Relaxed structures from a DFT study of interstitial Cu at the intrinsic stacking fault on (111) in ZnTe (F-43m)

They can include metastable forms and reference structures, such as a clean host or a free molecule. Learned potentials proposed many of the starting structures, and made any amorphous part.

A guest at one site (CuTe96Zn96, charge +1), relaxed in r2SCAN:
193
Lattice="12.9704 -7.4884 0 0 14.9769 0 0 0 28.2747" pbc="T T T"
Te 6.484 -3.745 2.631
Te 10.807 -3.744 2.631
Te 0 0 2.629
Te 4.323 0 2.631
Te 8.645 0 2.629
Te 12.969 0 2.631
Te 2.161 3.744 2.631
Te 6.484 3.744 2.631
Te 10.808 3.744 2.631
Te 4.323 7.487 2.629
Te 8.647 7.489 2.631
Te 2.161 11.232 2.631
Zn 8.646 -4.992 3.509
Zn 2.161 -1.248 3.507
Zn 6.484 -1.248 3.507
Zn 10.807 -1.248 3.508
Zn -0.001 2.496 3.507
Zn 4.323 2.496 3.508
Zn 8.646 2.496 3.507
Zn 2.161 6.24 3.507
Zn 6.485 6.24 3.507
Zn 10.809 6.241 3.508
Zn -0.001 9.985 3.509
Zn 4.323 9.983 3.508
Te 8.646 -4.992 6.156
Te 12.969 -4.992 6.156
Te 2.161 -1.249 6.156
Te 6.484 -1.249 6.156
Te 10.807 -1.247 6.156
Te 4.323 2.496 6.156
Te 8.647 2.497 6.156
Te 2.16 6.241 6.156
Te 6.485 6.241 6.156
Te 10.809 6.241 6.156
Te -0.001 9.985 6.156
Te 4.323 9.983 6.156
Zn 10.808 -6.24 7.03
Zn 8.646 -2.497 7.03
Zn 12.968 -2.495 7.029
Zn 2.16 1.248 7.026
Zn 6.485 1.248 7.026
Zn 10.808 1.248 7.03
Zn 4.323 4.993 7.026
Zn 8.648 4.993 7.029
Zn 2.161 8.737 7.03
Zn 6.485 8.737 7.03
Zn -0.001 12.48 7.03
Zn 4.323 12.479 7.029
Te 10.807 -6.24 9.682
Te 8.646 -2.497 9.682
Te 12.967 -2.494 9.681
Te 2.159 1.247 9.678
Te 6.486 1.247 9.678
Te 10.809 1.249 9.682
Te 4.323 4.994 9.678
Te 8.649 4.994 9.681
Te 2.16 8.737 9.682
Te 6.486 8.737 9.682
Te -0.001 12.479 9.682
Te 4.323 12.477 9.681
Zn 4.323 -0.002 10.545
Zn 2.159 3.745 10.545
Zn 6.486 3.745 10.545
Zn 6.486 -3.744 10.561
Zn 10.807 -3.745 10.561
Zn 8.649 -0.001 10.552
Zn 10.809 3.744 10.561
Zn 0 7.489 10.561
Zn 4.323 7.491 10.552
Zn 8.646 7.489 10.561
Zn 12.967 7.487 10.552
Zn 2.16 11.232 10.561
Te 6.487 -3.745 13.227
Te 10.806 -3.746 13.227
Te 4.323 -0.006 13.214
Te 8.653 -0.004 13.221
Te 2.155 3.747 13.214
Te 6.49 3.747 13.214
Te 10.81 3.743 13.227
Te 0 7.491 13.227
Te 4.323 7.496 13.221
Te 8.646 7.491 13.227
Te 12.963 7.484 13.221
Te 2.159 11.232 13.227
Zn 10.808 -6.241 14.111
Zn 8.646 -2.496 14.111
Zn 12.965 -2.494 14.1
Zn 2.159 1.247 14.056
Zn 6.486 1.247 14.056
Zn 10.808 1.248 14.111
Zn 4.323 4.994 14.056
Zn 8.651 4.995 14.1
Zn 2.161 8.736 14.111
Zn 6.484 8.737 14.111
Zn -0.001 12.481 14.111
Zn 4.322 12.475 14.1
Te 2.107 1.217 16.742
Te 6.539 1.216 16.742
Te 4.323 5.055 16.742
Te 10.803 -6.236 16.777
Te 8.645 -2.503 16.777
Te 12.954 -2.487 16.765
Te 10.813 1.252 16.777
Te 8.662 5.001 16.765
Te 2.155 8.739 16.777
Te 6.491 8.739 16.777
Te 0.001 12.474 16.777
Te 4.323 12.463 16.765
Cu 4.323 2.496 17.136
Zn 6.487 -3.744 17.686
Zn 10.807 -3.747 17.686
Zn 4.323 -0.073 17.695
Zn 10.809 3.742 17.686
Zn 2.098 3.78 17.695
Zn 6.547 3.78 17.695
Zn 0.001 7.491 17.686
Zn 8.645 7.491 17.686
Zn 2.158 11.233 17.686
Zn 8.753 -0.061 17.755
Zn 12.864 7.427 17.755
Zn 4.323 7.611 17.755
Te 10.804 -3.742 20.322
Te 4.323 -0.004 20.324
Te 12.965 0.002 20.322
Te 2.158 3.746 20.324
Te 6.487 3.746 20.324
Te 10.811 3.747 20.322
Te 8.65 7.49 20.322
Te 2.162 11.228 20.322
Te 6.484 11.228 20.322
Te 0 0 20.36
Te 8.645 0 20.36
Te 4.323 7.487 20.36
Zn 8.646 -4.992 21.217
Zn 12.959 -4.981 21.222
Zn 6.48 -1.264 21.222
Zn 10.817 -1.253 21.228
Zn 4.323 2.496 21.212
Zn 8.657 2.508 21.222
Zn 2.145 6.244 21.222
Zn 6.5 6.244 21.222
Zn 10.799 6.235 21.228
Zn -0.001 9.985 21.217
Zn 4.323 9.995 21.228
Zn 2.166 13.713 21.222
Te 4.322 2.496 23.846
Te 8.646 -4.992 23.853
Te 2.163 -1.25 23.857
Te 6.482 -1.25 23.856
Te 10.809 -1.249 23.861
Te -0.001 2.498 23.856
Te 8.646 2.498 23.856
Te 2.159 6.239 23.856
Te 6.486 6.239 23.856
Te 10.806 6.239 23.861
Te -0.001 9.984 23.853
Te 4.322 9.986 23.861
Zn 10.807 -6.239 24.741
Zn 4.323 -2.497 24.748
Zn 8.646 -2.498 24.741
Zn 2.161 1.248 24.738
Zn 6.484 1.248 24.738
Zn 10.809 1.249 24.741
Zn -0.001 4.992 24.748
Zn 4.323 4.992 24.738
Zn 8.646 4.992 24.748
Zn 2.159 8.737 24.741
Zn 6.486 8.737 24.741
Zn -0.001 12.479 24.741
Te 10.808 -6.24 27.38
Te 4.323 -2.496 27.385
Te 8.645 -2.496 27.38
Te 2.162 1.248 27.377
Te 6.483 1.248 27.377
Te 10.807 1.249 27.38
Te -0.001 4.992 27.385
Te 4.322 4.991 27.377
Te 8.646 4.992 27.385
Te 2.16 8.736 27.38
Te 6.485 8.736 27.38
Te 0 12.48 27.38
Zn 6.485 -3.745 28.263
Zn 10.807 -3.744 28.263
Zn 0 0 28.26
Zn 4.323 0.001 28.262
Zn 8.645 0 28.26
Zn 12.969 0.001 28.263
Zn 2.162 3.744 28.262
Zn 6.483 3.744 28.262
Zn 10.809 3.744 28.263
Zn 4.323 7.487 28.26
Zn 8.647 7.489 28.263
Zn 2.16 11.232 28.263

A guest at one site (CuTe96Zn96, charge +1), relaxed in r2SCAN:
193
Lattice="12.9704 -7.4884 0 0 14.9769 0 0 0 28.2747" pbc="T T T"
Te 10.805 -3.743 2.622
Te -0.001 -0.001 2.62
Te 4.323 -0.003 2.62
Te 8.647 0 2.62
Te 12.968 0.002 2.622
Te 2.159 3.745 2.62
Te 6.487 3.745 2.62
Te 10.811 3.745 2.622
Te 4.323 7.489 2.62
Te 8.649 7.491 2.622
Te 2.16 11.229 2.622
Te 6.486 11.229 2.622
Zn 8.647 -4.992 3.501
Zn 12.966 -4.992 3.486
Zn 6.487 -1.251 3.486
Zn 10.808 -1.248 3.493
Zn 4.323 2.496 3.475
Zn 8.65 2.496 3.486
Zn 2.159 6.243 3.486
Zn 6.487 6.244 3.486
Zn 10.808 6.24 3.493
Zn 0 9.985 3.501
Zn 4.323 9.984 3.493
Zn 2.159 13.726 3.486
Te 12.961 -4.991 6.143
Te 6.488 -1.257 6.143
Te 4.323 2.496 6.141
Te 8.655 2.498 6.143
Te 2.155 6.247 6.143
Te 6.49 6.247 6.143
Te 2.158 13.72 6.143
Te 8.646 -4.992 6.159
Te 10.809 -1.249 6.15
Te 10.807 6.239 6.15
Te -0.001 9.984 6.159
Te 4.323 9.986 6.15
Zn 4.323 -2.494 7.018
Zn 8.652 -2.495 7.028
Zn 2.154 1.243 6.973
Zn 6.493 1.243 6.973
Zn 10.81 1.242 7.028
Zn 0.001 4.991 7.018
Zn 4.323 5.001 6.973
Zn 8.645 4.991 7.018
Zn 12.964 4.994 7.028
Zn 2.166 8.741 7.028
Zn 6.481 8.741 7.028
Zn 10.807 8.731 7.028
Te 10.804 -6.237 9.685
Te 8.645 -2.502 9.685
Te 12.954 -2.487 9.675
Te 2.106 1.216 9.655
Te 6.541 1.216 9.655
Te 10.812 1.252 9.685
Te 8.662 5.001 9.675
Te 4.323 5.057 9.655
Te 2.156 8.738 9.685
Te 6.49 8.738 9.685
Te 0.001 12.475 9.685
Te 4.323 12.462 9.675
Cu 4.323 2.496 10.053
Zn 6.489 -3.745 10.596
Zn 10.806 -3.748 10.596
Zn 4.323 -0.072 10.605
Zn 10.811 3.741 10.596
Zn 2.099 3.78 10.605
Zn 6.547 3.78 10.605
Zn 0.002 7.492 10.596
Zn 8.645 7.492 10.596
Zn 2.157 11.232 10.596
Zn 8.751 -0.06 10.668
Zn 12.866 7.428 10.668
Zn 4.323 7.608 10.668
Te 6.485 -3.744 13.242
Te 10.808 -3.745 13.242
Te 4.323 -0.006 13.243
Te 2.156 3.747 13.243
Te 6.49 3.747 13.243
Te 10.808 3.743 13.242
Te 0 7.488 13.242
Te 8.646 7.488 13.242
Te 2.161 11.233 13.242
Te 8.651 -0.003 13.28
Te 4.323 7.493 13.28
Te 12.965 7.486 13.28
Zn 2.167 1.251 14.145
Zn 6.479 1.251 14.145
Zn 4.323 4.985 14.145
Zn 10.795 -6.234 14.155
Zn 8.647 -2.511 14.155
Zn 12.958 -2.49 14.151
Zn 10.82 1.255 14.155
Zn 8.658 4.999 14.151
Zn 2.149 8.744 14.155
Zn 6.497 8.744 14.155
Zn -0.001 12.466 14.155
Zn 4.323 12.467 14.151
Te 10.806 -6.239 16.796
Te 4.323 -2.497 16.792
Te 8.646 -2.499 16.796
Te 2.162 1.249 16.787
Te 6.484 1.249 16.787
Te 10.81 1.249 16.796
Te -0.001 4.993 16.792
Te 4.323 4.991 16.787
Te 8.647 4.993 16.792
Te 2.159 8.738 16.796
Te 6.487 8.738 16.796
Te 0 12.478 16.796
Zn 6.484 -3.744 17.686
Zn 10.809 -3.744 17.686
Zn -0.001 0 17.68
Zn 4.323 -0.001 17.681
Zn 8.647 0 17.68
Zn 2.161 3.744 17.681
Zn 6.485 3.744 17.681
Zn 10.808 3.744 17.686
Zn 0 7.488 17.686
Zn 4.323 7.489 17.68
Zn 8.646 7.488 17.686
Zn 2.162 11.233 17.686
Te 6.484 -3.744 20.323
Te 10.808 -3.744 20.323
Te 0.001 0.001 20.318
Te 4.323 0 20.318
Te 8.645 0.001 20.318
Te 2.161 3.744 20.318
Te 6.484 3.744 20.318
Te 10.808 3.745 20.323
Te -0.001 7.488 20.323
Te 4.323 7.487 20.318
Te 8.647 7.488 20.323
Te 2.162 11.233 20.323
Zn 8.646 -4.992 21.202
Zn 2.162 -1.248 21.201
Zn 6.484 -1.248 21.201
Zn 10.807 -1.247 21.202
Zn 0 2.496 21.201
Zn 4.323 2.496 21.2
Zn 8.646 2.496 21.201
Zn 2.162 6.24 21.201
Zn 6.484 6.24 21.201
Zn 10.81 6.241 21.202
Zn 0 9.985 21.202
Zn 4.323 9.983 21.202
Te 8.646 -4.992 23.845
Te 2.162 -1.248 23.845
Te 6.484 -1.248 23.845
Te 10.807 -1.248 23.845
Te 0 2.496 23.845
Te 4.323 2.496 23.843
Te 8.646 2.496 23.845
Te 2.161 6.24 23.845
Te 6.485 6.24 23.845
Te 10.809 6.241 23.845
Te -0.001 9.984 23.845
Te 4.323 9.983 23.845
Zn 10.809 -6.24 24.722
Zn 4.323 -2.497 24.722
Zn 8.646 -2.496 24.722
Zn 2.162 1.248 24.722
Zn 6.484 1.248 24.722
Zn 10.808 1.249 24.722
Zn -0.001 4.993 24.722
Zn 4.323 4.992 24.722
Zn 8.647 4.993 24.722
Zn 2.161 8.736 24.722
Zn 6.485 8.736 24.722
Zn 0 12.481 24.722
Te 10.809 -6.24 27.37
Te 8.645 -2.496 27.37
Te 12.969 -2.496 27.37
Te 2.161 1.248 27.37
Te 6.485 1.248 27.37
Te 10.808 1.249 27.37
Te 4.323 4.992 27.37
Te 8.648 4.993 27.37
Te 2.161 8.736 27.37
Te 6.485 8.736 27.37
Te 0 12.481 27.37
Te 4.323 12.479 27.37
Zn 10.807 -3.744 28.244
Zn -0.001 0 28.242
Zn 4.323 -0.001 28.241
Zn 8.647 0 28.242
Zn 12.969 0.001 28.244
Zn 2.161 3.745 28.241
Zn 6.485 3.745 28.241
Zn 10.81 3.745 28.244
Zn 4.323 7.489 28.242
Zn 8.648 7.489 28.244
Zn 2.161 11.231 28.244
Zn 6.485 11.231 28.244

A guest at one site (CuTe96Zn96, charge +1), relaxed in r2SCAN:
193
Lattice="12.9704 -7.4884 0 0 14.9769 0 0 0 28.2747" pbc="T T T"
Te 6.484 -3.744 2.632
Te 10.808 -3.746 2.632
Te 0 0 2.631
Te 4.323 0 2.631
Te 8.647 -0.001 2.632
Te 2.162 3.744 2.633
Te 6.485 3.743 2.632
Te 10.809 3.744 2.632
Te 0 7.488 2.634
Te 4.323 7.488 2.634
Te 8.646 7.488 2.632
Te 2.162 11.233 2.632
Zn 8.646 -4.993 3.512
Zn 2.162 -1.248 3.512
Zn 6.485 -1.248 3.512
Zn 10.809 -1.25 3.513
Zn 0 2.496 3.512
Zn 4.323 2.496 3.512
Zn 8.648 2.495 3.512
Zn 2.162 6.24 3.514
Zn 6.485 6.239 3.513
Zn 10.808 6.24 3.512
Zn 0 9.984 3.512
Zn 4.323 9.984 3.512
Te 6.485 -1.25 6.158
Te 10.809 -1.252 6.16
Te 0 2.494 6.159
Te 4.323 2.494 6.159
Te 8.648 2.494 6.157
Te 2.162 6.238 6.16
Te 6.485 6.237 6.16
Te 10.808 6.238 6.158
Te 0 9.981 6.158
Te 4.323 9.981 6.158
Te 8.645 9.982 6.157
Te 2.162 13.726 6.158
Zn 8.647 -2.499 7.035
Zn 2.162 1.246 7.034
Zn 6.487 1.246 7.031
Zn 10.809 1.244 7.035
Zn 0.001 4.989 7.036
Zn 4.322 4.989 7.036
Zn 8.647 4.989 7.035
Zn 2.162 8.734 7.035
Zn 6.485 8.733 7.035
Zn 10.807 8.734 7.031
Zn 0 12.477 7.031
Zn 4.324 12.477 7.031
Te 8.646 -2.5 9.685
Te 2.162 1.242 9.687
Te 6.488 1.246 9.681
Te 10.809 1.242 9.685
Te 0.002 4.988 9.688
Te 4.322 4.988 9.688
Te 8.648 4.988 9.685
Te 2.162 8.732 9.685
Te 6.484 8.731 9.685
Te 10.805 8.735 9.681
Te -0.001 12.472 9.681
Te 4.324 12.472 9.681
Zn 4.33 -0.009 10.547
Zn 12.964 7.48 10.546
Zn 10.809 -3.747 10.562
Zn 8.648 -0.005 10.563
Zn 2.162 3.739 10.567
Zn 6.485 3.742 10.562
Zn 10.807 3.738 10.563
Zn 0.001 7.485 10.566
Zn 4.323 7.485 10.566
Zn 8.646 7.484 10.563
Zn 2.162 11.228 10.561
Zn 6.486 11.226 10.564
Te 10.807 -3.744 13.226
Te 4.348 -0.023 13.217
Te 8.647 -0.005 13.227
Te 2.162 3.738 13.241
Te 6.487 3.744 13.226
Te 10.806 3.733 13.227
Te 0.003 7.482 13.229
Te 4.32 7.482 13.229
Te 8.647 7.483 13.227
Te 12.945 7.466 13.216
Te 2.162 11.224 13.226
Te 6.488 11.222 13.227
Zn 2.161 1.206 13.969
Zn 10.799 -6.234 14.108
Zn 8.644 -2.5 14.112
Zn 12.962 -2.498 14.118
Zn 10.81 1.238 14.113
Zn 6.494 1.254 14.108
Zn 4.331 4.99 14.118
Zn 8.65 4.989 14.112
Zn 12.968 4.971 14.108
Zn 2.161 8.73 14.118
Zn 6.484 8.726 14.113
Zn 4.325 12.459 14.108
Te 2.162 1.305 16.729
Te 10.795 -6.219 16.774
Te 8.649 -2.493 16.774
Te 12.965 -2.479 16.778
Te 10.807 1.248 16.773
Te 6.499 1.269 16.774
Te 4.329 5.009 16.778
Te 8.646 4.995 16.774
Te 12.967 4.988 16.775
Te 2.162 8.745 16.779
Te 6.487 8.736 16.773
Te 4.327 12.476 16.775
Zn 4.387 -0.007 17.626
Zn 12.907 7.481 17.626
Zn 6.498 -3.749 17.653
Zn 10.812 -3.723 17.676
Zn 8.652 -0.004 17.662
Zn 10.797 3.74 17.653
Zn 2.162 3.809 17.68
Zn 6.483 3.765 17.676
Zn 0 7.504 17.67
Zn 4.324 7.504 17.67
Zn 8.642 7.484 17.662
Zn 2.162 11.234 17.669
Cu 2.162 0.087 19.016
Te 10.802 -3.73 20.318
Te 8.645 0 20.309
Te 10.807 3.7 20.301
Te 2.162 3.754 20.319
Te 6.492 3.758 20.318
Te 0.002 7.488 20.315
Te 4.321 7.488 20.315
Te 8.648 7.489 20.309
Te 2.162 11.228 20.318
Te 6.487 11.188 20.301
Te 4.381 0.02 20.355
Te 12.913 7.508 20.355
Zn 8.662 -5 21.218
Zn 12.963 -4.936 21.23
Zn 6.589 -1.352 21.237
Zn 10.812 -1.237 21.213
Zn 8.632 2.489 21.218
Zn 4.331 2.553 21.23
Zn 10.704 6.136 21.237
Zn 2.162 6.256 21.217
Zn 6.481 6.252 21.213
Zn 0.006 9.972 21.219
Zn 4.318 9.972 21.219
Zn 2.162 13.688 21.263
Te 8.644 -4.987 23.853
Te 12.968 -4.98 23.86
Te 2.162 -1.235 23.869
Te 6.482 -1.244 23.857
Te 10.807 -1.242 23.851
Te 4.326 2.508 23.86
Te 8.65 2.501 23.852
Te 2.162 6.245 23.854
Te 6.486 6.247 23.851
Te 10.811 6.244 23.857
Te 0.001 9.985 23.854
Te 4.322 9.985 23.854
Zn 10.803 -6.228 24.741
Zn 8.652 -2.493 24.745
Zn 12.969 -2.482 24.747
Zn 2.162 1.271 24.747
Zn 6.491 1.26 24.741
Zn 10.809 1.25 24.744
Zn 4.325 5.006 24.747
Zn 8.642 4.996 24.745
Zn 12.969 4.985 24.743
Zn 2.162 8.737 24.746
Zn 6.485 8.739 24.744
Zn 4.325 12.473 24.743
Te 10.808 -6.24 27.379
Te 4.323 -2.494 27.38
Te 8.647 -2.495 27.381
Te 6.486 1.248 27.379
Te 2.162 1.252 27.383
Te 10.809 1.25 27.382
Te -0.001 4.995 27.383
Te 4.324 4.995 27.383
Te 8.647 4.994 27.381
Te 2.162 8.737 27.383
Te 6.485 8.739 27.382
Te 0 12.483 27.38
Zn 6.485 -3.743 28.265
Zn 10.809 -3.744 28.265
Zn -0.001 0.002 28.265
Zn 4.324 0.002 28.264
Zn 8.648 0.002 28.265
Zn 2.162 3.749 28.267
Zn 6.485 3.745 28.265
Zn 10.809 3.745 28.265
Zn 0 7.491 28.268
Zn 4.324 7.491 28.268
Zn 8.645 7.49 28.265
Zn 2.162 11.233 28.265
